Relaxed point defects in MoSSe (P-6m2)

Each is one defect in a periodic cell, named by the atoms that it adds and removes. Nearby atoms may have rearranged, and its site needn't be the most stable one. Unless it was free, the lattice is the bulk crystal's, which may come from another functional.

One Mo vacancy (Mo17S18Se18, charge -2), loosely relaxed in r2SCAN+rVV10:
53
Lattice="9.7099 0 0 4.855 8.409 0 0 0 12.7668" pbc="T T T"
Mo 12.948 7.471 -0.001
S 1.611 0.926 1.531
S 4.85 0.933 1.538
S 8.091 0.934 1.537
S 3.233 3.727 1.535
S 6.471 3.733 1.532
S 9.71 3.734 1.533
S 4.859 6.536 1.54
S 8.089 6.536 1.535
S 11.33 6.537 1.53
Se 3.097 1.759 4.666
Se 6.454 1.874 4.693
Se 4.827 4.603 4.694
Se 8.088 4.642 4.671
Se 11.341 4.682 4.726
Se 6.549 7.406 4.667
Se 9.775 7.457 4.677
Se 13.056 7.54 4.734
Se 9.837 1.907 4.865
Mo 4.838 0.888 6.347
Mo 8.195 6.495 6.347
Mo 8.097 1.038 6.418
Mo 3.207 3.721 6.396
Mo 6.456 3.727 6.387
Mo 9.684 3.83 6.41
Mo 4.959 6.494 6.352
Mo 11.395 6.568 6.383
Se 2.938 1.707 7.841
Se 6.538 7.53 7.983
Se 13.059 7.519 8.024
Se 6.406 1.868 8.074
Se 4.851 4.657 8.065
Se 8.066 4.698 8.104
Se 11.348 4.693 8.086
Se 9.746 7.476 8.056
Se 9.645 1.953 8.158
S 1.614 0.93 11.228
S 4.847 0.933 11.222
S 8.089 0.933 11.221
S 3.236 3.727 11.22
S 6.469 3.733 11.227
S 9.708 3.733 11.221
S 4.854 6.536 11.224
S 8.09 6.539 11.224
S 11.329 6.542 11.226
Mo 3.231 1.86 12.765
Mo 6.467 1.861 12.762
Mo 9.703 1.866 12.761
Mo 4.848 4.667 12.763
Mo 8.091 4.667 12.761
Mo 11.326 4.665 12.758
Mo 6.469 7.464 12.761
Mo 9.704 7.473 12.76

One Mo vacancy (Mo17S18Se18, charge -1, atomic moments summing to 2.3 μB), relaxed in r2SCAN+rVV10:
53
Lattice="9.7099 0 0 4.855 8.409 0 0 0 12.7668" pbc="T T T"
S 1.616 0.928 1.529
S 4.852 0.931 1.532
S 8.092 0.933 1.534
S 3.234 3.728 1.533
S 6.473 3.731 1.529
S 9.711 3.731 1.531
S 4.858 6.535 1.534
S 8.091 6.535 1.533
S 11.331 6.536 1.529
Se 6.447 1.864 4.709
Se 4.839 4.63 4.698
Se 8.104 4.635 4.671
Se 11.337 4.691 4.708
Se 6.536 7.408 4.653
Se 9.736 7.477 4.688
Se 13.025 7.519 4.716
Se 3.044 1.766 4.773
Se 9.797 1.882 4.78
Mo 4.819 0.913 6.378
Mo 8.126 1.006 6.383
Mo 3.204 3.726 6.384
Mo 6.466 3.728 6.377
Mo 9.702 3.797 6.408
Mo 4.938 6.521 6.364
Mo 8.134 6.497 6.351
Mo 11.377 6.574 6.378
Se 3.064 1.775 8.002
Se 6.522 7.512 7.988
Se 13.034 7.514 8.032
Se 6.445 1.866 8.053
Se 9.716 1.946 8.089
Se 4.848 4.648 8.052
Se 8.073 4.686 8.085
Se 11.348 4.705 8.072
Se 9.723 7.471 8.05
S 1.616 0.928 11.227
S 4.851 0.93 11.223
S 8.092 0.932 11.223
S 3.237 3.729 11.224
S 6.472 3.733 11.227
S 9.709 3.732 11.223
S 4.857 6.535 11.224
S 8.09 6.537 11.225
S 11.331 6.538 11.228
Mo 3.232 1.86 12.761
Mo 6.47 1.86 12.761
Mo 9.706 1.863 12.761
Mo 4.851 4.665 12.762
Mo 8.091 4.666 12.762
Mo 11.326 4.664 12.761
Mo 6.471 7.465 12.763
Mo 9.707 7.469 12.762
Mo 12.948 7.47 12.762

One interstitial S atom (Mo18S19Se18, charge -2), relaxed in r2SCAN+rVV10:
55
Lattice="9.7099 0 0 4.855 8.409 0 0 0 12.7668" pbc="T T T"
S 1.639 0.944 1.374
S 8.072 0.939 1.373
S 4.858 0.954 1.389
S 3.257 3.724 1.392
S 6.457 3.727 1.391
S 9.71 3.716 1.42
S 4.851 6.532 1.384
S 8.077 6.547 1.419
S 11.34 6.543 1.418
S 4.853 8.406 3.069
Se 3.234 1.869 4.82
Se 6.485 1.865 4.817
Se 4.858 4.687 4.815
Se 11.31 4.682 4.845
Se 9.709 7.456 4.846
Se 9.715 1.903 4.861
Se 8.113 4.681 4.85
Se 6.515 7.457 4.871
Se 12.909 7.453 4.872
Mo 1.627 0.94 6.521
Mo 4.866 0.935 6.499
Mo 8.101 0.936 6.521
Mo 6.482 3.745 6.499
Mo 3.241 3.753 6.498
Mo 4.861 6.551 6.522
Mo 9.714 3.762 6.572
Mo 8.118 6.529 6.576
Mo 11.314 6.535 6.572
Se 3.257 1.883 8.18
Se 6.466 1.876 8.183
Se 9.713 1.864 8.206
Se 4.858 4.666 8.18
Se 8.077 4.658 8.227
Se 11.346 4.664 8.227
Se 6.473 7.478 8.207
Se 9.713 7.498 8.229
Se 12.953 7.477 8.21
S 1.611 0.929 11.077
S 4.853 0.906 11.081
S 8.095 0.931 11.08
S 3.218 3.746 11.082
S 9.711 3.75 11.12
S 6.498 3.754 11.082
S 4.856 6.542 11.085
S 8.107 6.529 11.118
S 11.307 6.524 11.119
Mo 3.241 1.866 12.575
Mo 6.461 1.877 12.572
Mo 9.708 1.858 12.62
Mo 4.858 4.656 12.578
Mo 6.469 7.475 12.62
Mo 12.94 7.47 12.619
Mo 8.089 4.667 12.658
Mo 11.328 4.662 12.66
Mo 9.705 7.47 12.659

One interstitial S atom (Mo18S19Se18, charge -1, atomic moments summing to 0.8 μB), relaxed in r2SCAN+rVV10:
55
Lattice="9.7099 0 0 4.855 8.409 0 0 0 12.7668" pbc="T T T"
S 1.744 1.037 1.346
S 4.921 1.012 1.4
S 8.145 1.015 1.387
S 3.316 3.788 1.41
S 6.522 3.79 1.419
S 9.772 3.78 1.431
S 4.921 6.646 1.416
S 8.144 6.607 1.431
S 11.395 6.603 1.432
S 4.847 8.394 3.067
Se 3.176 1.807 4.803
Se 6.418 1.804 4.804
Se 9.641 1.808 4.832
Se 4.795 4.621 4.805
Se 8.047 4.619 4.824
Se 11.251 4.62 4.83
Se 9.647 7.396 4.838
Se 6.448 7.372 4.861
Se 12.815 7.364 4.892
Mo 1.567 0.867 6.493
Mo 4.803 0.878 6.489
Mo 8.025 0.863 6.508
Mo 3.179 3.688 6.486
Mo 6.424 3.683 6.484
Mo 9.648 3.69 6.533
Mo 4.792 6.481 6.516
Mo 8.054 6.463 6.556
Mo 11.238 6.464 6.566
Se 3.188 1.819 8.163
Se 6.407 1.819 8.17
Se 9.653 1.797 8.175
Se 4.799 4.602 8.17
Se 8.028 4.595 8.203
Se 11.276 4.587 8.208
Se 6.413 7.416 8.191
Se 9.643 7.442 8.219
Se 12.884 7.412 8.204
S 1.686 0.998 11.082
S 4.928 0.962 11.091
S 8.154 0.996 11.097
S 3.292 3.826 11.1
S 6.539 3.814 11.106
S 9.767 3.812 11.129
S 4.916 6.608 11.118
S 8.165 6.584 11.127
S 11.373 6.585 11.132
Mo 3.323 1.941 12.587
Mo 6.525 1.943 12.598
Mo 9.778 1.929 12.625
Mo 4.922 4.727 12.622
Mo 6.547 7.548 12.632
Mo 12.997 7.544 12.643
Mo 8.145 4.727 12.672
Mo 11.387 4.725 12.67
Mo 9.767 7.526 12.667

One interstitial Se atom (Mo18S18Se19, charge -2), relaxed in r2SCAN+rVV10:
55
Lattice="9.7099 0 0 4.855 8.409 0 0 0 12.7668" pbc="T T T"
S 1.65 0.945 1.321
S 8.062 0.94 1.32
S 4.851 6.514 1.328
S 4.859 0.952 1.358
S 3.259 3.719 1.362
S 6.456 3.722 1.359
S 9.71 3.707 1.39
S 8.073 6.545 1.388
S 11.344 6.541 1.387
Se 4.855 8.408 3.072
Se 3.231 1.871 4.849
Se 6.489 1.867 4.847
Se 4.858 4.695 4.845
Se 9.715 1.921 4.917
Se 8.114 4.687 4.882
Se 11.308 4.687 4.876
Se 6.526 7.455 4.926
Se 9.708 7.458 4.876
Se 12.898 7.452 4.927
Mo 4.867 0.938 6.526
Mo 6.482 3.749 6.528
Mo 3.24 3.758 6.525
Mo 1.631 0.946 6.564
Mo 8.096 0.942 6.564
Mo 9.713 3.772 6.611
Mo 8.123 6.529 6.615
Mo 11.307 6.536 6.609
Mo 4.861 6.551 6.564
Se 3.263 1.89 8.209
Se 6.461 1.883 8.213
Se 9.713 1.871 8.242
Se 4.857 4.664 8.209
Se 6.476 7.48 8.244
Se 12.949 7.479 8.245
Se 8.073 4.66 8.261
Se 11.348 4.668 8.26
Se 9.714 7.505 8.262
S 1.615 0.928 11.039
S 4.853 0.9 11.049
S 8.091 0.93 11.042
S 4.856 6.533 11.047
S 3.217 3.742 11.051
S 6.5 3.751 11.05
S 9.711 3.751 11.092
S 8.113 6.523 11.087
S 11.302 6.516 11.089
Mo 3.246 1.864 12.538
Mo 6.456 1.876 12.534
Mo 4.858 4.646 12.541
Mo 9.708 1.858 12.576
Mo 8.089 4.663 12.631
Mo 11.328 4.657 12.633
Mo 6.473 7.469 12.576
Mo 9.705 7.467 12.631
Mo 12.937 7.465 12.574

One interstitial Se atom (Mo18S18Se19, charge -1, atomic moments summing to 0.8 μB), relaxed in r2SCAN+rVV10:
55
Lattice="9.7099 0 0 4.855 8.409 0 0 0 12.7668" pbc="T T T"
S 1.748 0.999 1.296
S 8.145 0.969 1.343
S 4.921 6.562 1.349
S 4.912 0.979 1.371
S 9.766 3.741 1.4
S 3.312 3.75 1.372
S 6.512 3.753 1.385
S 8.132 6.573 1.398
S 11.393 6.567 1.401
Se 14.562 8.406 3.073
Se 3.179 1.843 4.833
Se 6.429 1.838 4.836
Se 4.8 4.659 4.834
Se 9.641 1.887 4.9
Se 8.056 4.656 4.859
Se 11.254 4.657 4.866
Se 6.449 7.417 4.904
Se 9.655 7.429 4.867
Se 12.81 7.403 4.943
Mo 1.571 0.916 6.535
Mo 4.81 0.911 6.517
Mo 3.187 3.724 6.517
Mo 6.428 3.721 6.514
Mo 8.03 0.906 6.554
Mo 9.653 3.743 6.586
Mo 4.793 6.514 6.554
Mo 8.06 6.5 6.585
Mo 11.239 6.498 6.607
Se 9.659 1.841 8.22
Se 3.201 1.856 8.194
Se 6.408 1.856 8.203
Se 4.806 4.634 8.201
Se 8.025 4.639 8.241
Se 12.887 7.446 8.241
Se 6.418 7.454 8.22
Se 11.292 4.625 8.25
Se 9.644 7.477 8.25
S 1.682 0.964 11.042
S 4.928 0.927 11.06
S 8.148 0.958 11.067
S 3.277 3.787 11.06
S 6.54 3.768 11.071
S 9.759 3.78 11.097
S 8.165 6.546 11.094
S 11.361 6.548 11.101
S 4.911 6.564 11.069
Mo 3.321 1.906 12.545
Mo 6.518 1.905 12.57
Mo 9.778 1.896 12.586
Mo 4.917 4.678 12.57
Mo 8.14 4.688 12.642
Mo 11.379 4.689 12.64
Mo 6.542 7.505 12.584
Mo 9.761 7.493 12.639
Mo 12.995 7.493 12.6

One interstitial Mo atom (Mo19S18Se18, charge +4), loosely relaxed in r2SCAN+rVV10:
55
Lattice="9.7099 0 0 4.855 8.409 0 0 0 12.7668" pbc="T T T"
Mo 6.475 1.944 0.048
Mo 9.758 1.968 0.01
Mo 4.896 4.686 0.048
Mo 8.141 4.732 0.038
Mo 11.372 4.735 0.048
Mo 6.551 7.516 0.02
Mo 9.754 7.53 0.05
Mo 3.275 1.928 0.058
Mo 13.022 7.549 0.115
S 8.128 1.116 1.534
S 4.998 6.517 1.547
S 1.641 0.982 1.587
S 4.886 0.993 1.582
S 3.272 3.788 1.584
S 6.525 3.798 1.581
S 9.76 3.817 1.577
S 8.157 6.592 1.579
S 11.358 6.593 1.591
Mo 14.318 8.306 2.95
Se 6.423 1.813 4.743
Se 4.824 4.592 4.745
Se 8.047 4.611 4.719
Se 6.387 7.42 4.743
Se 9.678 7.429 4.748
Se 3.204 1.808 4.762
Se 9.657 1.774 4.755
Se 11.307 4.618 4.751
Se 12.947 7.418 4.779
Mo 1.589 0.88 6.444
Mo 4.832 0.878 6.446
Mo 3.21 3.684 6.443
Mo 6.454 3.682 6.437
Mo 9.672 3.695 6.405
Mo 8.063 6.481 6.405
Mo 11.29 6.495 6.426
Mo 8.003 0.905 6.465
Mo 4.821 6.43 6.463
Se 3.195 1.804 8.127
Se 9.668 1.825 8.111
Se 4.822 4.587 8.15
Se 8.074 4.624 8.107
Se 11.272 4.619 8.105
Se 6.445 7.405 8.112
Se 9.663 7.395 8.111
Se 12.9 7.41 8.124
Se 6.423 1.819 8.156
S 1.668 0.996 11.268
S 4.887 0.996 11.277
S 8.126 0.992 11.287
S 3.278 3.791 11.275
S 6.511 3.793 11.263
S 9.763 3.818 11.257
S 4.895 6.595 11.288
S 8.153 6.599 11.262
S 11.413 6.625 11.311

One interstitial Mo atom (Mo19S18Se18, charge +2), relaxed in r2SCAN+rVV10:
55
Lattice="9.7099 0 0 4.855 8.409 0 0 0 12.7668" pbc="T T T"
S 1.626 0.939 1.348
S 8.086 0.945 1.447
S 4.822 0.951 1.354
S 3.234 3.697 1.353
S 4.86 6.529 1.449
S 8.09 6.545 1.45
S 6.468 3.734 1.454
S 9.712 3.734 1.45
S 11.314 6.53 1.456
Mo 3.219 1.855 2.68
Se 6.467 1.862 4.794
Se 9.728 1.863 4.796
Se 4.846 4.668 4.791
Se 8.098 4.675 4.79
Se 11.344 4.666 4.786
Se 6.478 7.494 4.793
Se 9.713 7.491 4.786
Se 12.949 7.476 4.779
Se 3.251 1.876 5.07
Mo 1.573 0.911 6.545
Mo 4.925 0.906 6.547
Mo 8.101 0.945 6.466
Mo 6.471 3.739 6.467
Mo 9.731 3.737 6.469
Mo 3.244 3.815 6.547
Mo 4.868 6.544 6.464
Mo 11.331 6.543 6.461
Mo 8.1 6.561 6.468
Se 8.098 4.676 8.132
Se 12.949 7.474 8.138
Se 3.245 1.874 8.194
Se 6.512 1.885 8.178
Se 9.685 1.88 8.178
Se 4.888 4.696 8.179
Se 11.306 4.696 8.18
Se 6.471 7.448 8.175
Se 9.72 7.444 8.177
S 1.561 0.901 11.084
S 4.895 0.905 11.092
S 8.079 0.911 11.144
S 6.49 3.748 11.136
S 9.688 3.745 11.133
S 3.23 3.783 11.092
S 4.829 6.538 11.144
S 8.087 6.52 11.135
S 11.336 6.542 11.141
Mo 3.222 1.857 12.515
Mo 6.478 1.882 12.669
Mo 9.683 1.88 12.662
Mo 4.869 4.668 12.669
Mo 8.085 4.668 12.698
Mo 11.299 4.678 12.666
Mo 6.468 7.443 12.663
Mo 9.704 7.443 12.666
Mo 12.934 7.465 12.7

One interstitial Mo atom (Mo19S18Se18, charge +3, atomic moments summing to 2.8 μB), relaxed in r2SCAN+rVV10:
55
Lattice="9.7099 0 0 4.855 8.409 0 0 0 12.7668" pbc="T T T"
Mo 3.266 1.885 0.015
Mo 6.464 1.89 0.015
Mo 4.868 4.652 0.016
Mo 8.099 4.676 0
S 1.622 0.938 1.5
S 4.868 0.939 1.543
S 8.108 0.939 1.498
S 3.246 3.746 1.545
S 9.724 3.75 1.528
S 4.866 6.55 1.501
S 8.109 6.547 1.528
S 11.34 6.547 1.524
S 6.491 3.748 1.553
Mo 0 0 3.109
Se 3.23 1.861 4.799
Se 6.453 1.861 4.796
Se 9.699 1.877 4.826
Se 4.842 4.652 4.795
Se 8.076 4.66 4.773
Se 11.318 4.663 4.787
Se 6.476 7.457 4.827
Se 9.699 7.464 4.79
Se 12.924 7.457 4.823
Mo 1.627 0.938 6.5
Mo 4.846 0.925 6.479
Mo 8.068 0.939 6.497
Mo 3.224 3.733 6.477
Mo 6.472 3.734 6.473
Mo 9.698 3.757 6.47
Mo 4.849 6.514 6.497
Mo 8.103 6.517 6.471
Mo 11.304 6.524 6.473
Se 3.231 1.862 8.17
Se 6.456 1.863 8.165
Se 9.697 1.873 8.162
Se 4.845 4.652 8.165
Se 8.087 4.664 8.161
Se 11.307 4.664 8.159
Se 6.474 7.456 8.161
Se 9.697 7.455 8.16
Se 12.926 7.458 8.16
S 1.65 0.953 11.227
S 4.868 0.955 11.235
S 8.083 0.955 11.223
S 3.262 3.739 11.236
S 6.474 3.74 11.236
S 9.72 3.758 11.218
S 4.869 6.523 11.223
S 8.113 6.541 11.219
S 11.329 6.541 11.215
Mo 9.717 1.895 12.734
Mo 6.499 7.468 12.735
Mo 12.939 7.469 12.731
Mo 11.341 4.675 12.763
Mo 9.72 7.482 12.763

One interstitial Mo atom (Mo19S18Se18, charge +1, atomic moments summing to 2.6 μB), relaxed in r2SCAN+rVV10:
55
Lattice="9.7099 0 0 4.855 8.409 0 0 0 12.7668" pbc="T T T"
S 1.54 0.885 1.412
S 4.895 0.93 1.412
S 8.077 0.937 1.421
S 3.255 3.725 1.411
S 6.464 3.723 1.435
S 9.715 3.725 1.433
S 4.851 6.514 1.427
S 8.091 6.537 1.431
S 11.327 6.529 1.446
Mo 3.23 1.83 2.644
Se 6.471 1.873 4.798
Se 9.723 1.87 4.801
Se 4.85 4.683 4.797
Se 8.1 4.686 4.791
Se 11.343 4.686 4.796
Se 6.475 7.501 4.8
Se 9.718 7.498 4.794
Se 12.951 7.487 4.791
Se 3.237 1.889 5.044
Mo 1.574 0.922 6.544
Mo 4.916 0.922 6.538
Mo 8.099 0.959 6.475
Mo 9.731 3.748 6.474
Mo 3.245 3.821 6.541
Mo 6.475 3.75 6.472
Mo 4.871 6.552 6.474
Mo 8.102 6.57 6.473
Mo 11.329 6.554 6.474
Se 8.1 4.687 8.138
Se 12.952 7.486 8.146
Se 3.244 1.884 8.189
Se 6.505 1.895 8.18
Se 9.688 1.891 8.183
Se 4.887 4.702 8.182
Se 11.31 4.704 8.183
Se 6.476 7.459 8.181
Se 9.719 7.461 8.18
S 1.576 0.898 11.099
S 4.868 0.903 11.108
S 8.082 0.911 11.12
S 3.226 3.749 11.112
S 6.488 3.742 11.12
S 9.695 3.738 11.13
S 4.834 6.527 11.124
S 8.089 6.515 11.132
S 11.334 6.532 11.128
Mo 3.211 1.84 12.562
Mo 6.477 1.872 12.641
Mo 9.682 1.858 12.647
Mo 4.869 4.656 12.648
Mo 6.454 7.437 12.648
Mo 8.083 4.656 12.684
Mo 11.308 4.673 12.658
Mo 9.715 7.438 12.653
Mo 12.934 7.458 12.674

S in place of one Mo atom (Mo17S19Se18, charge +2, atomic moments summing to 1.6 μB), loosely relaxed in r2SCAN+rVV10:
54
Lattice="9.7099 0 0 4.855 8.409 0 0 0 12.7668" pbc="T T T"
Mo 3.23 1.86 0
Mo 6.464 1.858 -0.001
Mo 4.845 4.662 0
Mo 12.94 7.466 0
S 1.616 0.929 1.532
S 4.848 0.932 1.532
S 8.09 0.928 1.53
S 3.233 3.728 1.533
S 6.469 3.731 1.527
S 9.707 3.73 1.528
S 4.852 6.538 1.531
S 8.087 6.536 1.528
S 11.323 6.535 1.529
Se 6.525 1.885 4.638
Se 4.908 4.708 4.643
Se 3.337 1.932 4.658
Se 9.717 1.961 4.731
Se 8.087 4.658 4.661
Se 11.336 4.688 4.7
Se 6.575 7.423 4.728
Se 9.721 7.477 4.707
Se 12.973 7.482 4.686
Mo 4.955 0.966 6.348
Mo 3.311 3.806 6.333
Mo 8.067 0.945 6.395
Mo 6.487 3.734 6.376
Mo 9.677 3.815 6.401
Mo 4.862 6.512 6.396
Mo 8.143 6.46 6.404
Mo 11.351 6.557 6.384
S 0.909 0.521 6.479
Se 3.175 1.825 7.779
Se 11.365 4.667 8.049
Se 6.483 1.878 8.095
Se 9.646 1.976 8.132
Se 8.07 4.641 8.128
Se 4.87 4.654 8.087
Se 6.54 7.342 8.133
Se 9.723 7.499 8.056
Se 12.959 7.475 8.1
S 1.618 0.93 11.231
S 4.847 0.933 11.228
S 8.088 0.928 11.235
S 3.235 3.726 11.23
S 6.466 3.73 11.236
S 9.708 3.73 11.235
S 4.85 6.535 11.236
S 8.088 6.537 11.235
S 11.324 6.535 11.235
Mo 9.705 1.857 12.764
Mo 8.084 4.662 12.764
Mo 11.323 4.661 12.764
Mo 6.465 7.469 12.765
Mo 9.701 7.469 12.765

Se in place of one Mo atom (Mo17S18Se19, charge +2), relaxed in r2SCAN+rVV10:
54
Lattice="9.7099 0 0 4.855 8.409 0 0 0 12.7668" pbc="T T T"
Mo 4.851 4.675 0
S 1.617 0.937 1.527
S 4.854 0.944 1.525
S 8.091 0.942 1.524
S 3.233 3.741 1.529
S 6.473 3.741 1.525
S 9.71 3.741 1.526
S 4.858 6.549 1.53
S 8.086 6.546 1.533
S 11.328 6.55 1.526
Se 3.366 1.906 4.634
Se 6.456 1.884 4.619
Se 9.595 1.855 4.664
Se 8.108 4.602 4.666
Se 4.868 4.669 4.669
Se 11.338 4.687 4.688
Se 6.519 7.367 4.681
Se 9.699 7.474 4.689
Se 12.997 7.481 4.725
Mo 8.077 6.448 6.32
Mo 4.977 0.951 6.376
Mo 7.967 0.979 6.385
Se 1.638 1.581 6.426
Mo 6.466 3.705 6.378
Mo 9.711 3.748 6.387
Mo 3.277 3.785 6.383
Mo 4.888 6.469 6.409
Mo 11.344 6.567 6.376
Se 6.484 7.386 8.028
Se 9.673 7.471 8.024
Se 6.457 1.887 8.139
Se 9.558 1.906 8.143
Se 4.862 4.635 8.1
Se 8.088 4.665 8.077
Se 11.336 4.694 8.074
Se 12.98 7.481 8.056
Se 3.399 1.909 8.151
S 1.619 0.936 11.23
S 4.851 0.937 11.231
S 8.093 0.939 11.228
S 3.235 3.744 11.235
S 6.472 3.745 11.235
S 9.711 3.743 11.233
S 4.859 6.541 11.228
S 8.088 6.543 11.232
S 11.329 6.547 11.233
Mo 3.23 1.87 12.762
Mo 6.469 1.871 12.761
Mo 9.708 1.87 12.76
Mo 8.087 4.675 12.765
Mo 11.324 4.674 12.764
Mo 6.47 7.474 12.763
Mo 9.702 7.475 12.764
Mo 12.946 7.476 12.76

Se in place of one Mo atom (Mo17S18Se19, charge -2), loosely relaxed in r2SCAN+rVV10:
54
Lattice="9.7099 0 0 4.855 8.409 0 0 0 12.7668" pbc="T T T"
Se 9.713 1.248 0.005
Mo 3.336 1.856 0.001
Mo 6.373 1.874 -0.001
Mo 12.886 7.45 0.002
Mo 6.529 7.472 0
Mo 9.71 7.49 0.001
S 3.221 3.743 1.522
S 6.471 3.752 1.52
S 9.695 3.812 1.534
S 4.86 6.543 1.528
S 8.106 6.534 1.525
S 11.312 6.54 1.545
S 1.768 0.892 1.602
S 4.868 0.919 1.59
S 7.947 0.888 1.612
Se 3.24 1.869 4.703
Se 6.475 1.87 4.702
Se 9.712 1.871 4.698
Se 4.855 4.673 4.695
Se 8.094 4.67 4.696
Se 11.327 4.67 4.696
Se 6.473 7.471 4.702
Se 9.711 7.475 4.701
Se 12.949 7.475 4.7
Mo 1.623 0.937 6.384
Mo 4.861 0.937 6.386
Mo 8.1 0.938 6.384
Mo 3.242 3.743 6.384
Mo 6.477 3.744 6.383
Mo 9.714 3.743 6.386
Mo 4.859 6.54 6.384
Mo 8.097 6.54 6.384
Mo 11.334 6.542 6.384
Se 3.238 1.868 8.067
Se 6.478 1.87 8.068
Se 9.713 1.869 8.071
Se 4.857 4.671 8.072
Se 8.092 4.668 8.072
Se 11.329 4.67 8.071
Se 6.473 7.471 8.066
Se 9.712 7.47 8.068
Se 12.949 7.473 8.067
S 1.769 0.892 11.167
S 4.865 0.922 11.178
S 7.945 0.887 11.157
S 3.22 3.741 11.243
S 6.47 3.751 11.242
S 9.696 3.824 11.22
S 4.859 6.545 11.24
S 8.106 6.539 11.241
S 11.313 6.545 11.222
Mo 4.844 4.672 12.765
Mo 8.086 4.697 12.763
Mo 11.313 4.705 12.764

Se in place of one Mo atom (Mo17S18Se19, charge +1, atomic moments summing to 0.9 μB), relaxed in r2SCAN+rVV10:
54
Lattice="9.7099 0 0 4.855 8.409 0 0 0 12.7668" pbc="T T T"
S 1.617 0.937 1.53
S 4.852 0.94 1.529
S 8.09 0.939 1.528
S 3.233 3.742 1.529
S 6.472 3.741 1.529
S 9.71 3.742 1.528
S 4.857 6.545 1.533
S 8.088 6.545 1.533
S 11.328 6.547 1.529
Se 3.368 1.897 4.619
Se 9.575 1.899 4.628
Se 6.463 1.88 4.657
Se 8.097 4.649 4.68
Se 4.862 4.653 4.664
Se 11.337 4.67 4.687
Se 6.495 7.399 4.708
Se 9.712 7.461 4.708
Se 12.985 7.476 4.71
Mo 4.943 0.93 6.378
Mo 8.009 0.953 6.38
Se 1.621 1.589 6.4
Mo 6.466 3.725 6.378
Mo 3.281 3.77 6.38
Mo 9.697 3.751 6.383
Mo 4.899 6.473 6.379
Mo 8.082 6.483 6.372
Mo 11.36 6.538 6.378
Se 6.493 7.406 8.035
Se 9.709 7.46 8.044
Se 12.984 7.475 8.048
Se 6.464 1.881 8.101
Se 9.565 1.906 8.148
Se 4.864 4.652 8.094
Se 8.094 4.658 8.077
Se 11.339 4.674 8.073
Se 3.38 1.904 8.15
S 1.617 0.936 11.229
S 4.852 0.937 11.23
S 8.09 0.938 11.229
S 3.235 3.743 11.231
S 6.471 3.743 11.231
S 9.709 3.743 11.231
S 4.857 6.542 11.228
S 8.089 6.544 11.229
S 11.328 6.547 11.23
Mo 3.231 1.87 12.763
Mo 6.468 1.871 12.763
Mo 9.707 1.87 12.762
Mo 4.851 4.674 12.765
Mo 8.087 4.675 12.764
Mo 11.324 4.675 12.763
Mo 6.47 7.474 12.764
Mo 9.704 7.475 12.764
Mo 12.945 7.475 12.763

Se in place of one Mo atom (Mo17S18Se19, charge -1, atomic moments summing to 0.8 μB), loosely relaxed in r2SCAN+rVV10:
54
Lattice="9.7099 0 0 4.855 8.409 0 0 0 12.7668" pbc="T T T"
Se 9.719 1.225 0.005
Mo 3.308 1.859 0
Mo 6.39 1.863 0
Mo 4.842 4.666 -0.001
Mo 12.891 7.447 0.001
Mo 6.519 7.465 0
Mo 9.712 7.482 0
S 3.217 3.74 1.522
S 6.482 3.748 1.518
S 9.698 3.831 1.525
S 4.856 6.533 1.532
S 8.1 6.546 1.53
S 1.765 0.888 1.6
S 4.86 0.922 1.567
S 7.95 0.89 1.604
S 11.314 6.549 1.551
Se 3.239 1.868 4.704
Se 6.476 1.868 4.703
Se 9.712 1.87 4.7
Se 4.856 4.67 4.699
Se 8.094 4.67 4.699
Se 11.327 4.67 4.698
Se 6.474 7.472 4.704
Se 9.711 7.473 4.703
Se 12.95 7.473 4.703
Mo 1.623 0.937 6.384
Mo 4.861 0.936 6.384
Mo 8.099 0.937 6.384
Mo 3.241 3.741 6.384
Mo 6.479 3.742 6.384
Mo 9.715 3.742 6.385
Mo 4.86 6.54 6.385
Mo 8.097 6.54 6.385
Mo 11.334 6.541 6.384
Se 3.239 1.867 8.065
Se 6.476 1.868 8.066
Se 9.712 1.869 8.068
Se 4.856 4.669 8.068
Se 8.093 4.669 8.069
Se 11.329 4.67 8.069
Se 6.474 7.471 8.065
Se 9.713 7.471 8.066
Se 12.949 7.471 8.066
S 1.763 0.89 11.169
S 4.858 0.923 11.2
S 7.951 0.891 11.167
S 3.217 3.74 11.242
S 6.482 3.748 11.246
S 9.698 3.84 11.232
S 4.856 6.535 11.236
S 8.099 6.549 11.236
S 11.315 6.553 11.215
Mo 8.109 4.711 12.764
Mo 11.305 4.718 12.764

Mo in place of one S atom (Mo19S17Se18, charge +2), loosely relaxed in r2SCAN+rVV10:
54
Lattice="9.7099 0 0 4.855 8.409 0 0 0 12.7668" pbc="T T T"
Mo 11.101 4.54 0.023
Mo 9.489 7.314 0.026
Mo 6.249 1.749 0.107
Mo 9.558 1.745 0.08
Mo 4.656 4.527 0.101
Mo 7.872 4.527 0.097
Mo 12.747 7.345 0.066
Mo 6.309 7.385 0.083
S 4.481 0.734 1.596
S 7.93 0.806 1.582
S 2.903 3.517 1.598
S 6.261 3.604 1.62
S 9.551 3.577 1.593
S 7.886 6.448 1.596
S 11.119 6.406 1.557
S 4.678 6.452 1.585
Mo 2.255 1.314 2.386
Se 6.646 1.974 4.623
Se 9.918 1.967 4.571
Se 5.023 4.786 4.618
Se 8.26 4.777 4.614
Se 11.503 4.792 4.608
Se 6.655 7.626 4.562
Se 9.892 7.582 4.608
Se 13.111 7.578 4.603
Se 3.405 1.98 4.658
Mo 1.787 1.048 6.317
Mo 5.044 1.032 6.302
Mo 8.28 1.038 6.275
Mo 9.905 3.848 6.276
Mo 3.403 3.871 6.301
Mo 6.643 3.853 6.289
Mo 5.033 6.672 6.275
Mo 8.273 6.67 6.274
Mo 11.505 6.657 6.287
Se 3.413 1.983 7.981
Se 6.658 1.975 7.974
Se 9.874 1.982 7.975
Se 5.026 4.796 7.974
Se 8.269 4.786 7.956
Se 11.491 4.786 7.981
Se 6.645 7.58 7.971
Se 9.877 7.576 7.981
Se 13.124 7.587 7.972
S 1.404 0.798 11.291
S 4.694 0.789 11.265
S 7.901 0.835 11.33
S 6.255 3.598 11.33
S 9.478 3.592 11.299
S 3.046 3.658 11.261
S 4.692 6.417 11.33
S 7.861 6.389 11.299
S 11.142 6.421 11.274
Mo 3.01 1.733 12.723
